Relaxed structures from a DFT study of these cases:
- an O vacancy with added F near the interface of amorphous SiO2 on amorphous InGaZnO4 (model 2)
- an O vacancy near the interface of amorphous SiO2 on amorphous InGaZnO4 (model 2)

They can include metastable forms and reference structures, such as a clean host or a free molecule. Learned potentials proposed many of the starting structures, and made any amorphous part.

A periodic cell (FGa20In20O149Si35Zn20, charge -1, net moment 2 μB), relaxed in r2SCAN:
245
Lattice="11 0 0 0 11 0 0 0 26.7144" pbc="T T T"
O 4.784 3.094 0.041
In 8.38 5.89 0.14
O 3.358 9.037 0.149
In 10.969 8.966 0.06
Zn 9.02 1.14 0.232
O 7.017 1.465 0.163
O 7.226 4.004 0.526
Zn 10.618 3.572 0.681
O 6.684 7.038 0.752
O 6.7 9.599 1.039
O 9.739 10.504 0.968
Ga 2.487 10.536 1.107
O 9.655 7.719 1.23
Zn 2.583 7.543 1.256
Zn 6.003 0.413 1.404
O 3.928 6.284 1.737
O 4.181 0.026 1.812
O 9.475 2.379 1.814
Zn 2.257 2.564 1.779
O 1.355 9.178 1.809
O 0.94 4.089 2.062
O 9.029 5.301 2.118
O 1.562 0.844 2.177
In 8.461 9.192 2.248
Zn 10.654 6.515 2.374
Zn 10.511 0.712 2.462
In 7.832 3.423 2.578
In 5.698 6.684 2.608
O 3.51 3.341 2.938
O 1.437 6.833 2.934
O 6.508 1.861 3.189
In 2.812 5.253 3.22
O 7.453 7.621 3.482
Ga 4.477 10.23 3.473
O 8.878 10.788 3.526
O 6.693 5.037 3.642
Ga 1.556 8.58 3.649
O 3.454 8.735 3.73
O 6.281 10.166 3.793
In 0.014 3.611 3.861
Ga 8.447 5.948 3.873
Zn 4.75 2.364 4.001
Zn 1.855 0.815 4.291
O 0.104 1.626 4.27
Ga 7.295 0.635 4.432
O 9.066 4.046 4.418
O 4.404 6.254 4.444
O 10.037 6.705 4.429
O 3.797 0.614 4.497
O 0.843 10.001 4.63
O 1.526 4.634 5.098
Zn 6.84 8.662 5.134
Zn 10.025 0.077 5.157
Ga 5.686 5.127 5.343
Ga 3.664 7.704 5.477
O 8.569 1.344 5.618
O 4.536 3.608 5.58
O 1.741 7.77 5.555
O 4.98 8.998 5.986
Ga 2.739 3.595 6.148
In 0.214 6.316 6.139
O 6.62 6.721 6.139
O 8.267 9.564 6.113
O 6.129 0.962 6.208
O 2.319 1.78 6.298
In 8.991 3.233 6.43
O 6.99 4.213 6.431
In 4.253 0.065 6.513
Ga 1.035 9.468 6.478
O 10.928 10.961 6.948
O 3.939 6.654 7.046
O 9.51 5.294 7.147
Zn 7.817 0.37 7.281
Zn 6.106 2.667 7.274
Ga 7.693 5.78 7.348
O 2.638 9.875 7.271
Ga 0.851 1.464 7.436
O 10.85 3.002 7.428
Zn 5.527 7.732 7.505
O 10.828 8.299 7.46
Ga 9.011 8.822 7.59
O 2.793 4.087 7.911
O 8.018 2.24 8.133
O 1.044 6.075 8.201
Ga 2.948 5.924 8.382
O 8.163 7.393 8.39
O 4.396 0.599 8.584
Zn 10.971 4.49 8.674
O 8.345 10.12 8.793
Zn 3.318 2.477 8.883
O 5.387 3.034 9.021
O 1.635 1.418 9.108
O 7.176 5.215 9.099
O 5.387 8.711 9.079
Ga 0.648 7.794 9.235
In 3.508 9.693 9.172
O 2.562 7.718 9.562
Ga 8.591 2.677 9.807
O 4.155 5.726 9.823
Ga 8.705 6.149 9.832
Ga 5.635 4.613 9.941
O 0.512 9.558 10.035
Zn 9.84 10.547 9.994
O 9.943 1.482 10.202
O 9.485 4.358 10.167
O 10.317 7.051 10.252
In 7.032 8.919 10.296
In 5.252 1.293 10.434
Ga 0.676 1.98 10.551
O 3.676 2.615 10.866
O 1.039 3.795 10.865
O 7.347 2.133 11.097
Ga 3.704 7.074 11.127
O 3.503 10.591 11.061
O 7.888 7.098 11.207
O 6.11 10.592 11.339
O 8.755 9.714 11.517
Ga 2.74 3.902 11.674
In 1.575 10.111 11.746
O 5.884 4.721 11.783
Zn 10.577 4.647 11.931
O 5.31 7.833 11.881
O 0.915 1.091 12.131
O 2.986 5.681 12.244
In 9.676 7.928 12.255
O 2.718 8.268 12.285
In 7.697 0.391 12.402
Zn 6.911 3.356 12.66
In 4.429 9.636 12.745
In 6.707 6.393 12.788
O 10.791 6.276 12.867
Zn 1.482 7.026 13.155
O 0.317 9.059 13.317
O 6.261 1.779 13.501
O 2.629 3.416 13.457
O 8.093 4.673 13.536
O 10.355 3.38 13.613
O 2.453 10.506 13.812
O 8.964 0.64 13.915
In 1.023 2.075 13.938
O 8.203 7.551 13.868
In 3.525 5.089 14.249
O 5.591 10.431 14.234
O 5.332 6.23 14.447
Si 1.158 9.851 14.494
Si 9.187 4.022 14.567
Si 5.665 0.95 14.766
O 0.195 0.064 15.036
O 2.209 6.497 15.064
O 4.228 1.568 15.212
Si 9.555 10.937 15.201
Si 8.218 8.065 15.401
O 9.068 9.425 15.432
O 8.324 2.989 15.482
O 4.059 8.244 15.628
O 9.894 4.959 15.705
Si 5.346 7.264 15.731
O 1.734 2.459 15.792
O 6.652 8.169 15.834
O 1.466 8.906 15.763
Si 2.552 7.755 16.038
O 6.628 1.097 16.081
Si 3.273 2.444 16.147
O 3.965 4.026 16.162
Si 8.004 1.814 16.54
O 8.868 7.141 16.546
O 9.219 0.751 16.552
O 5.146 6.269 16.995
Si 9.491 5.75 17.053
Si 4.73 4.78 17.443
O 2.571 7.465 17.614
O 3.392 2.016 17.694
O 6.021 3.958 17.863
O 8.423 4.975 17.995
O 10.761 6.064 18.012
O 7.966 2.37 18.059
O 1.037 0.776 18.338
Si 7.47 3.81 18.573
O 3.729 4.838 18.686
Si 2.253 1.782 18.803
O 10.372 9.634 18.88
Si 2.601 7.891 19.169
O 1.568 3.152 19.303
Si 0.087 0.006 19.397
F 7.887 9.002 19.373
O 2.944 9.45 19.385
Si 10.934 6.443 19.584
O 1.189 7.433 19.787
Si 9.352 8.899 19.941
O 9.914 0.956 20.018
O 3.09 1.051 19.989
O 3.722 7.085 19.991
O 9.668 7.322 20.106
O 7.376 3.862 20.187
Si 3.866 5.495 20.171
O 0.15 5.074 20.432
Si 2.666 10.584 20.519
Si 1.342 3.992 20.669
O 1.052 10.617 20.674
O 5.317 5.309 20.787
O 2.699 4.805 21.045
O 9.455 9.761 21.318
Si 6.522 4.469 21.435
Si 9.367 0.403 21.453
O 7.811 0.713 21.767
O 1.039 2.92 21.826
O 3.446 10.309 21.876
O 5.813 3.286 22.292
O 7.407 5.457 22.324
O 10.249 1.105 22.604
O 5.901 10.157 22.845
Si 0.293 2.234 23.083
Si 4.383 10.667 23.131
Si 7.173 0.137 23.166
O 8.235 7.822 23.323
O 4.531 1.26 23.416
O 9.73 5.782 23.504
Si 8.163 6.204 23.559
Si 5.206 2.717 23.668
O 10.565 3.405 23.901
O 8.338 10.359 23.977
O 1.334 1.501 24.091
O 3.938 3.541 24.297
O 1.149 5.526 24.375
Si 8.82 8.865 24.431
O 3.711 9.92 24.382
Si 10.642 4.912 24.482
O 6.404 2.867 24.77
O 3.174 7.313 24.829
O 10.368 8.837 24.808
O 7.54 5.817 24.969
Si 3.889 8.672 25.396
Si 2.09 6.266 25.469
O 5.489 8.459 25.518
Si 1.178 1.38 25.707
O 8.055 8.521 25.836
Si 3.503 3.568 25.856
O 10.145 4.902 26.044
O 10.755 1.922 26.234
O 2.907 5.02 26.183
O 1.511 10.901 26.245
O 2.344 2.46 26.32
Si 6.387 2.911 26.399
O 1.24 7.073 26.58
Si 6.651 8.429 26.617

A periodic cell (FGa20In20O149Si35Zn20, charge +1), relaxed in r2SCAN:
245
Lattice="11 0 0 0 11 0 0 0 26.7144" pbc="T T T"
In 10.967 9.011 0.033
O 3.361 9.007 0.12
O 7.101 1.428 0.248
In 8.412 5.891 0.157
Zn 9.084 1.156 0.296
O 7.284 3.994 0.583
Zn 10.665 3.597 0.686
O 6.697 7.007 0.781
O 9.764 10.507 1.015
O 6.7 9.574 1.086
Ga 2.506 10.508 1.1
Zn 2.577 7.491 1.224
O 9.694 7.728 1.207
Zn 6.053 0.403 1.508
O 3.935 6.238 1.705
Zn 2.314 2.521 1.789
O 1.37 9.139 1.774
O 4.199 10.993 1.807
O 9.551 2.415 1.875
O 1.011 4.066 2.058
O 9.072 5.319 2.14
O 1.59 0.815 2.17
In 8.483 9.188 2.269
Zn 10.668 6.537 2.384
Zn 10.549 0.692 2.501
In 7.877 3.423 2.632
In 5.696 6.649 2.614
O 3.574 3.332 2.908
O 1.454 6.816 2.93
O 6.538 1.863 3.214
In 2.82 5.224 3.206
O 7.461 7.622 3.482
Ga 4.481 10.217 3.482
O 8.889 10.783 3.55
Ga 1.573 8.563 3.639
O 6.726 5.038 3.658
O 3.467 8.717 3.721
In 0.024 3.584 3.825
O 6.291 10.184 3.787
Ga 8.467 5.966 3.887
Zn 4.771 2.362 4.025
Zn 1.879 0.802 4.318
O 0.134 1.613 4.279
O 9.109 4.06 4.436
O 4.416 6.246 4.427
O 10.049 6.736 4.441
O 3.817 0.608 4.506
Ga 7.306 0.633 4.472
O 0.866 9.987 4.616
O 1.527 4.619 5.075
Zn 6.854 8.665 5.134
Zn 10.032 0.072 5.175
Ga 5.695 5.13 5.354
Ga 3.677 7.698 5.472
O 8.591 1.359 5.633
O 4.534 3.62 5.577
O 1.752 7.758 5.554
O 4.993 8.998 5.968
Ga 2.739 3.602 6.149
O 6.628 6.722 6.131
O 8.274 9.577 6.117
O 6.148 0.968 6.215
In 0.214 6.326 6.152
O 2.332 1.786 6.294
In 9.013 3.245 6.449
O 7.003 4.213 6.428
In 4.276 0.062 6.524
Ga 1.055 9.465 6.473
O 10.956 10.964 6.937
O 3.959 6.65 7.035
O 9.52 5.303 7.127
Zn 7.842 0.385 7.306
Zn 6.13 2.674 7.294
Ga 7.705 5.787 7.343
O 2.659 9.872 7.266
Ga 0.865 1.472 7.438
O 10.873 3.017 7.434
Zn 5.539 7.74 7.503
O 10.838 8.311 7.456
Ga 9.017 8.832 7.597
O 2.79 4.106 7.905
O 8.028 2.254 8.142
O 1.048 6.087 8.196
Ga 2.953 5.946 8.378
O 8.171 7.394 8.371
O 4.407 0.613 8.585
Zn 0.014 4.486 8.712
O 8.354 10.123 8.801
Zn 3.321 2.502 8.887
O 5.381 3.054 9.021
O 1.65 1.427 9.106
O 7.178 5.226 9.088
O 5.398 8.738 9.061
Ga 0.646 7.814 9.242
In 3.514 9.711 9.181
O 2.559 7.74 9.552
Ga 8.594 2.692 9.823
O 4.152 5.75 9.821
Ga 8.699 6.165 9.831
Ga 5.634 4.637 9.939
Zn 9.826 10.565 10.027
O 0.5 9.572 10.051
O 9.954 1.5 10.187
O 9.488 4.376 10.157
O 10.312 7.065 10.244
In 7.012 8.936 10.321
In 5.248 1.323 10.444
Ga 0.687 1.992 10.545
O 1.044 3.818 10.836
O 3.673 2.638 10.868
O 7.34 2.151 11.097
Ga 3.697 7.09 11.137
O 3.495 10.605 11.063
O 7.877 7.117 11.199
O 6.096 10.621 11.333
O 8.731 9.733 11.533
Ga 2.738 3.926 11.681
O 5.883 4.748 11.772
In 1.57 10.127 11.757
Zn 10.586 4.678 11.921
O 5.308 7.869 11.87
O 0.92 1.113 12.127
O 2.983 5.702 12.25
In 9.662 7.947 12.26
O 2.715 8.284 12.284
In 7.658 0.407 12.435
Zn 6.912 3.388 12.661
In 6.693 6.417 12.793
In 4.409 9.658 12.766
O 10.792 6.306 12.856
Zn 1.467 7.075 13.191
O 0.319 9.066 13.332
O 6.228 1.822 13.491
O 2.605 3.447 13.461
O 8.087 4.723 13.512
O 10.347 3.436 13.593
O 2.454 10.509 13.813
O 8.984 0.728 13.88
In 0.985 2.11 13.928
O 8.181 7.585 13.858
O 5.607 10.472 14.219
In 3.483 5.125 14.272
O 5.301 6.258 14.446
Si 1.153 9.875 14.507
Si 9.181 4.082 14.551
Si 5.649 0.993 14.766
O 0.185 0.097 15.016
O 2.192 6.546 15.107
Si 9.541 0 15.173
O 4.202 1.585 15.216
Si 8.203 8.117 15.386
O 9.004 9.505 15.376
O 8.312 3.049 15.458
O 4.051 8.282 15.648
O 9.887 5.022 15.686
Si 5.324 7.282 15.74
O 1.695 2.486 15.778
O 6.643 8.167 15.847
O 1.459 8.956 15.795
O 6.62 1.157 16.072
Si 3.234 2.466 16.134
Si 2.546 7.807 16.083
O 3.925 4.046 16.171
O 9.214 0.812 16.528
Si 8 1.877 16.521
O 8.924 7.239 16.524
Si 9.484 5.822 17.03
O 5.097 6.285 17.002
Si 4.692 4.796 17.454
O 3.315 2.034 17.683
O 2.577 7.555 17.671
O 5.988 3.977 17.868
O 8.364 5.071 17.931
O 7.979 2.446 18.039
O 10.729 6.099 18.034
O 0.931 0.805 18.34
Si 7.46 3.884 18.535
O 3.708 4.836 18.715
Si 2.152 1.827 18.766
O 10.268 9.675 18.925
Si 2.582 7.902 19.245
O 1.46 3.191 19.273
Si 10.982 0.054 19.409
F 7.79 9.001 19.438
Si 10.887 6.474 19.607
O 2.936 9.45 19.56
O 1.148 7.457 19.824
O 9.802 0.993 20.05
O 2.991 1.111 19.961
Si 9.266 8.915 19.979
O 3.682 7.051 20.061
O 9.622 7.352 20.142
O 7.4 3.969 20.154
Si 3.813 5.454 20.216
O 0.078 5.103 20.46
Si 2.564 10.677 20.543
Si 1.247 3.992 20.665
O 0.954 10.678 20.693
O 5.23 5.213 20.903
O 2.623 4.763 21.06
Si 6.564 4.503 21.436
O 9.33 9.793 21.366
Si 9.262 0.434 21.473
O 7.663 0.698 21.771
O 0.913 2.89 21.796
O 3.325 10.619 21.966
O 6.042 3.215 22.313
O 7.404 5.525 22.335
O 5.809 9.716 22.475
O 10.082 1.137 22.658
Si 6.918 10.835 22.891
Si 4.456 10.427 23.035
Si 0.192 2.241 23.086
O 5.534 0.849 23.402
O 8.204 7.885 23.364
O 9.738 5.862 23.54
Si 8.161 6.256 23.583
Si 5.577 2.572 23.685
O 10.491 3.427 23.904
O 7.917 10.384 24.046
O 1.254 1.492 24.07
O 4.099 2.95 24.224
O 1.168 5.476 24.317
O 3.808 9.886 24.366
Si 10.639 4.932 24.479
Si 8.705 8.966 24.472
O 6.683 2.823 24.823
O 3.229 7.286 24.762
O 10.254 9.157 24.794
O 7.546 5.838 24.99
Si 2.183 6.171 25.377
Si 3.929 8.613 25.4
O 5.527 8.429 25.534
Si 1.173 1.343 25.692
Si 3.612 3.364 25.745
O 3.115 4.882 25.859
O 8.066 8.516 25.896
O 10.171 4.918 26.052
O 1.504 10.857 26.224
O 10.788 1.929 26.267
O 2.404 2.367 26.283
Si 6.507 2.868 26.458
O 1.335 6.939 26.519
O 4.886 3.004 26.696
Si 6.657 8.408 26.671

A periodic cell (FGa20In20O149Si35Zn20, charge -1), relaxed in r2SCAN:
245
Lattice="11 0 0 0 11 0 0 0 26.7144" pbc="T T T"
O 3.404 9.04 0.035
In 0.022 8.943 0.065
O 7.064 1.381 0.151
In 8.394 5.841 0.157
Zn 9.056 1.106 0.257
O 7.297 3.934 0.476
Zn 10.641 3.559 0.694
O 6.713 6.986 0.769
O 9.793 10.471 0.967
O 6.743 9.562 1.058
Ga 2.544 10.53 1.067
Zn 2.637 7.543 1.221
O 9.71 7.688 1.214
Zn 6.081 0.395 1.503
O 3.954 6.273 1.71
O 9.496 2.356 1.796
Zn 2.276 2.549 1.819
O 1.437 9.151 1.754
O 4.224 10.977 1.791
O 1.591 0.819 2.133
O 0.961 4.069 2.064
O 9.038 5.274 2.119
In 8.518 9.157 2.276
Zn 10.667 6.481 2.399
Zn 10.54 0.702 2.47
In 7.857 3.397 2.589
In 5.703 6.679 2.636
O 3.589 3.358 2.872
O 1.461 6.826 2.905
O 6.524 1.823 3.163
In 2.833 5.247 3.211
O 7.476 7.606 3.487
Ga 4.484 10.211 3.475
O 8.893 10.787 3.518
O 6.698 5.018 3.643
Ga 1.581 8.561 3.634
O 3.474 8.71 3.719
O 6.292 10.157 3.785
In 0.04 3.617 3.896
Ga 8.452 5.925 3.886
Zn 4.763 2.359 3.992
O 0.128 1.613 4.244
Zn 1.867 0.79 4.292
O 9.068 4.027 4.416
O 4.408 6.242 4.449
O 10.052 6.683 4.419
O 3.805 0.611 4.48
Ga 7.3 0.618 4.45
O 0.855 9.987 4.599
O 1.567 4.633 5.09
Zn 6.843 8.647 5.142
Zn 10.032 0.078 5.154
Ga 5.694 5.115 5.349
Ga 3.671 7.696 5.487
O 1.748 7.767 5.547
O 8.577 1.34 5.622
O 4.55 3.588 5.575
O 4.982 8.998 5.982
In 0.223 6.313 6.145
O 6.616 6.72 6.145
O 8.269 9.567 6.109
O 6.131 0.961 6.206
Ga 2.757 3.584 6.151
O 2.329 1.768 6.3
In 8.984 3.232 6.438
O 6.989 4.213 6.447
In 4.248 0.072 6.514
Ga 1.041 9.458 6.465
O 10.94 10.957 6.93
O 3.938 6.659 7.063
O 9.503 5.294 7.159
Zn 7.812 0.375 7.288
Zn 6.094 2.667 7.291
O 2.638 9.874 7.266
Ga 0.854 1.462 7.436
O 10.851 3.001 7.421
Ga 7.685 5.784 7.364
Zn 5.523 7.743 7.518
O 10.832 8.3 7.463
Ga 9.014 8.826 7.588
O 2.799 4.084 7.91
O 8.007 2.245 8.143
O 1.041 6.08 8.225
Ga 2.94 5.916 8.39
O 8.159 7.404 8.396
O 4.381 0.614 8.589
Zn 10.935 4.504 8.658
O 8.347 10.127 8.794
Zn 3.305 2.479 8.895
O 5.379 3.043 9.043
O 1.615 1.424 9.121
O 7.153 5.237 9.12
O 5.377 8.734 9.088
Ga 0.638 7.804 9.248
In 3.491 9.71 9.178
O 2.551 7.741 9.587
Ga 8.567 2.704 9.817
Ga 8.685 6.174 9.848
O 4.12 5.726 9.851
Ga 5.612 4.627 9.959
O 0.504 9.573 10.047
Zn 9.84 10.566 9.99
O 9.912 1.502 10.221
O 9.466 4.382 10.175
O 10.304 7.069 10.277
In 7.03 8.956 10.29
In 5.226 1.303 10.451
Ga 0.649 1.999 10.553
O 3.65 2.628 10.882
O 1.014 3.804 10.902
O 7.33 2.175 11.123
Ga 3.664 7.099 11.136
O 3.489 10.617 11.075
O 7.864 7.13 11.223
O 6.104 10.61 11.375
O 8.753 9.752 11.531
Ga 2.721 3.922 11.685
O 5.842 4.745 11.81
In 1.559 10.133 11.762
Zn 10.558 4.693 11.925
O 5.268 7.845 11.902
O 0.873 1.106 12.14
O 2.929 5.709 12.255
In 9.646 7.957 12.264
O 2.689 8.299 12.317
In 7.713 0.441 12.387
Zn 6.868 3.383 12.687
In 4.426 9.666 12.744
In 6.664 6.426 12.796
O 10.741 6.301 12.906
Zn 1.432 7.065 13.157
O 0.279 9.08 13.352
O 6.224 1.797 13.526
O 2.615 3.436 13.481
O 8.039 4.717 13.579
O 10.323 3.438 13.651
O 2.408 10.546 13.844
In 0.982 2.113 13.923
O 8.144 7.6 13.889
O 8.919 0.719 13.954
In 3.48 5.136 14.247
O 5.516 10.452 14.296
O 5.28 6.274 14.484
Si 1.116 9.885 14.517
Si 9.152 4.079 14.592
Si 5.623 0.977 14.79
O 0.147 0.089 15.069
O 2.155 6.528 15.094
Si 9.512 10.991 15.221
O 4.197 1.614 15.267
Si 8.149 8.127 15.409
O 8.298 3.047 15.524
O 8.982 9.495 15.455
O 9.843 5.026 15.749
O 4 8.268 15.726
O 1.659 2.472 15.801
Si 5.29 7.292 15.772
O 1.416 8.949 15.805
O 6.592 8.204 15.882
O 6.596 1.133 16.107
Si 2.483 7.779 16.07
Si 3.198 2.478 16.156
O 3.865 4.066 16.203
O 9.186 0.794 16.591
Si 7.969 1.856 16.551
O 8.826 7.234 16.573
O 5.11 6.287 17.042
Si 9.392 5.823 17.07
Si 4.651 4.805 17.464
O 3.263 2.04 17.717
O 2.447 7.467 17.656
O 5.915 3.933 17.883
O 8.276 5.056 17.964
O 7.927 2.418 18.08
O 10.592 6.146 18.124
O 0.865 0.821 18.385
Si 7.383 3.854 18.552
O 3.674 4.883 18.73
Si 2.103 1.848 18.798
O 10.089 9.739 19.078
Si 2.475 7.928 19.193
O 1.426 3.23 19.291
F 7.618 8.88 19.404
O 2.783 9.503 19.388
Si 10.943 0.075 19.466
Si 10.806 6.522 19.679
O 1.049 7.532 19.838
O 2.898 1.115 20.012
O 3.594 7.136 20.04
Si 9.06 8.916 20.015
O 9.78 1.081 20.055
O 7.322 3.935 20.168
Si 3.797 5.546 20.205
O 9.547 7.413 20.279
O 0.062 5.151 20.514
Si 2.529 10.634 20.526
Si 1.256 4.052 20.68
O 0.896 10.646 20.733
O 5.248 5.381 20.843
O 2.624 4.836 21.062
Si 6.489 4.539 21.43
O 8.803 9.93 21.395
Si 9.196 0.742 21.494
O 0.963 2.935 21.802
O 3.405 10.371 21.825
O 7.648 0.91 21.928
O 5.854 3.326 22.281
O 7.422 5.519 22.287
O 5.941 9.842 22.345
Si 7.425 10.382 22.512
O 10.163 1.199 22.65
Si 4.544 10.54 22.944
Si 0.289 2.294 23.119
O 5.004 1.05 23.267
O 8.244 7.843 23.317
O 9.759 5.834 23.508
Si 5.359 2.599 23.623
Si 8.178 6.206 23.556
O 10.556 3.457 23.915
O 8.123 10.269 23.937
O 1.326 1.504 24.063
O 3.992 3.244 24.231
O 3.95 9.817 24.227
O 1.19 5.528 24.325
Si 10.674 4.964 24.498
Si 8.811 8.854 24.488
O 6.538 2.756 24.727
O 3.262 7.28 24.735
O 10.363 8.961 24.785
O 7.56 5.808 24.954
Si 3.992 8.62 25.329
Si 2.19 6.233 25.402
O 5.582 8.381 25.505
Si 1.202 1.368 25.7
Si 3.576 3.464 25.791
O 8.105 8.47 25.88
O 3.048 4.963 26.011
O 10.194 4.934 26.053
O 10.778 1.914 26.209
O 1.56 10.883 26.19
O 2.376 2.435 26.289
Si 6.469 2.824 26.367
O 1.341 7.04 26.509
O 4.863 3.023 26.683
Si 6.688 8.386 26.662

A periodic cell (FGa20In20O149Si35Zn20, charge +1), relaxed in r2SCAN:
245
Lattice="11 0 0 0 11 0 0 0 26.7144" pbc="T T T"
In 8.263 5.817 0.08
In 0.082 9.006 0.195
O 3.392 9.06 0.156
Zn 9.056 1.183 0.279
O 7.059 1.424 0.275
O 7.248 3.963 0.513
Zn 10.6 3.666 0.667
O 6.612 6.952 0.798
O 9.777 10.548 0.989
O 6.777 9.559 1.067
Ga 2.551 10.59 1.114
Zn 2.644 7.54 1.265
O 9.777 7.825 1.377
Zn 6.083 0.372 1.54
Zn 2.275 2.618 1.729
O 3.939 6.237 1.741
O 4.233 0.014 1.847
O 1.461 9.215 1.843
O 9.524 2.442 1.852
O 0.945 4.144 2.039
O 9.011 5.342 2.075
O 1.608 0.893 2.169
In 8.521 9.215 2.324
Zn 10.685 6.492 2.4
Zn 10.554 0.745 2.476
In 7.851 3.434 2.609
In 5.678 6.668 2.675
O 1.47 6.85 2.941
O 3.494 3.341 2.956
O 6.529 1.889 3.238
In 2.811 5.256 3.247
O 7.454 7.628 3.5
Ga 4.498 10.221 3.515
O 8.902 10.835 3.552
O 6.713 5.037 3.663
Ga 1.596 8.578 3.675
In 0.023 3.605 3.828
O 3.499 8.712 3.752
O 6.317 10.201 3.775
Ga 8.46 5.966 3.864
Zn 4.751 2.375 4.011
Zn 1.892 0.836 4.299
O 0.137 1.635 4.271
O 9.094 4.061 4.409
O 10.059 6.691 4.433
O 3.827 0.614 4.524
Ga 7.311 0.663 4.489
O 4.413 6.245 4.465
O 0.886 10.009 4.636
O 1.52 4.63 5.093
Zn 6.865 8.673 5.15
Zn 10.055 0.095 5.172
Ga 5.699 5.119 5.37
Ga 3.686 7.709 5.504
O 8.609 1.37 5.648
O 4.533 3.617 5.584
O 1.758 7.763 5.569
O 5.017 9.007 5.983
O 6.631 6.717 6.141
O 8.299 9.573 6.112
O 6.168 0.958 6.221
Ga 2.739 3.604 6.156
In 0.216 6.323 6.161
O 2.331 1.789 6.292
In 9.027 3.259 6.447
O 7.01 4.207 6.433
In 4.287 0.067 6.535
Ga 1.06 9.475 6.487
O 10.956 10.968 6.949
O 9.521 5.307 7.122
O 3.969 6.66 7.056
Zn 7.874 0.386 7.312
Zn 6.153 2.662 7.299
Ga 7.712 5.784 7.346
O 2.674 9.862 7.27
Ga 0.871 1.475 7.439
O 10.885 3.023 7.441
Zn 5.561 7.734 7.516
O 10.846 8.306 7.458
Ga 9.027 8.825 7.598
O 2.793 4.102 7.916
O 8.047 2.255 8.143
O 1.057 6.08 8.2
Ga 2.963 5.944 8.389
O 8.176 7.393 8.38
O 4.42 0.597 8.591
Zn 0.072 4.459 8.748
O 8.369 10.118 8.801
Zn 3.339 2.491 8.886
O 5.393 3.038 9.02
O 1.668 1.415 9.1
O 7.195 5.212 9.089
O 5.41 8.723 9.076
Ga 0.661 7.801 9.24
In 3.526 9.693 9.183
O 2.574 7.72 9.555
Ga 8.614 2.678 9.823
O 4.173 5.735 9.82
Ga 8.72 6.147 9.828
Ga 5.652 4.619 9.936
O 0.527 9.562 10.04
Zn 9.848 10.544 10.024
O 9.971 1.482 10.188
O 9.504 4.36 10.161
O 10.325 7.057 10.241
In 7.034 8.911 10.322
In 5.265 1.298 10.446
Ga 0.705 1.964 10.544
O 1.057 3.798 10.811
O 3.687 2.611 10.867
O 7.356 2.123 11.089
Ga 3.724 7.066 11.138
O 3.516 10.584 11.066
O 7.896 7.091 11.2
O 6.118 10.596 11.335
O 8.756 9.705 11.527
Ga 2.749 3.902 11.669
O 5.891 4.718 11.77
In 1.591 10.098 11.757
Zn 10.592 4.641 11.921
O 5.331 7.84 11.877
O 0.941 1.084 12.122
O 3.005 5.671 12.243
In 9.683 7.917 12.26
O 2.737 8.256 12.28
In 7.689 0.38 12.426
Zn 6.914 3.351 12.65
O 10.813 6.272 12.844
In 6.716 6.382 12.789
In 4.434 9.63 12.764
Zn 1.494 7.026 13.171
O 0.335 9.038 13.32
O 2.607 3.415 13.445
O 6.26 1.777 13.487
O 8.104 4.677 13.486
O 10.36 3.382 13.571
O 2.472 10.477 13.81
O 9.019 0.69 13.871
In 1.004 2.068 13.928
O 8.209 7.54 13.858
O 5.639 10.425 14.222
In 3.517 5.07 14.26
O 5.333 6.203 14.442
Si 9.192 4.029 14.525
Si 1.173 9.834 14.5
Si 5.675 0.948 14.761
O 0.209 0.052 15.023
O 2.218 6.493 15.069
O 4.221 1.54 15.181
Si 9.564 10.963 15.169
O 8.324 3.005 15.442
Si 8.235 8.073 15.385
O 9.016 9.472 15.371
O 9.899 4.978 15.645
O 4.08 8.225 15.636
Si 5.353 7.225 15.737
O 1.723 2.436 15.776
O 1.485 8.899 15.774
O 6.677 8.102 15.857
O 6.635 1.123 16.074
Si 3.263 2.404 16.125
Si 2.569 7.746 16.052
O 3.958 3.984 16.158
O 9.232 0.776 16.521
Si 8.019 1.841 16.517
O 8.985 7.206 16.516
Si 9.512 5.768 16.995
O 5.122 6.227 16.994
Si 4.706 4.74 17.446
O 2.585 7.454 17.629
O 3.373 1.938 17.659
O 5.998 3.931 17.895
O 8.371 5.041 17.891
O 8.011 2.418 18.032
O 10.783 5.979 17.982
O 0.995 0.724 18.373
Si 7.486 3.856 18.526
O 3.689 4.785 18.68
Si 2.25 1.714 18.781
O 10.448 9.531 18.948
Si 2.601 7.826 19.196
O 1.565 3.083 19.278
O 2.925 9.382 19.458
Si 0.09 10.944 19.458
Si 10.948 6.328 19.555
F 7.977 9.013 19.687
O 1.19 7.325 19.794
O 3.122 1.003 19.954
O 3.711 7.002 20.022
Si 9.497 8.779 20.045
O 9.829 0.765 20.122
O 7.46 3.961 20.146
O 9.679 7.185 20.104
Si 3.817 5.405 20.178
O 0.113 4.965 20.413
Si 2.691 10.566 20.543
Si 1.304 3.89 20.648
O 1.083 10.65 20.739
O 5.251 5.173 20.815
O 2.651 4.707 21.053
Si 6.582 4.514 21.393
O 9.79 9.54 21.475
Si 9.408 0.16 21.574
O 0.927 2.803 21.774
O 3.495 10.339 21.9
O 7.812 10.913 21.882
O 7.39 5.69 22.179
O 6.112 3.297 22.351
O 10.035 1.13 22.698
O 5.805 9.549 22.827
Si 7.36 9.801 22.965
Si 0.143 2.272 23.078
Si 4.519 10.531 23.107
O 5.11 1.027 23.28
O 8.097 8.159 23.33
Si 8.054 6.339 23.491
Si 5.463 2.574 23.631
O 9.65 6.07 23.553
O 10.461 3.571 23.766
O 1.196 1.56 24.09
O 4.072 3.231 24.202
O 1.091 5.631 24.341
Si 10.575 5.052 24.426
O 3.791 9.995 24.432
O 8.052 10.297 24.36
Si 8.857 8.924 24.748
O 6.58 2.728 24.805
O 3.204 7.375 24.799
O 7.388 5.932 24.858
O 10.406 8.945 24.932
Si 2.139 6.282 25.41
Si 3.936 8.706 25.409
O 5.548 8.474 25.552
Si 1.154 1.418 25.709
Si 3.578 3.487 25.73
O 3.026 4.984 25.921
O 10.059 4.969 25.984
O 8.124 8.238 25.997
O 10.749 2.006 26.246
O 2.365 2.473 26.268
O 1.513 10.945 26.263
Si 6.432 2.826 26.42
O 1.324 7.033 26.589
O 4.825 3.054 26.698
Si 6.645 8.359 26.711
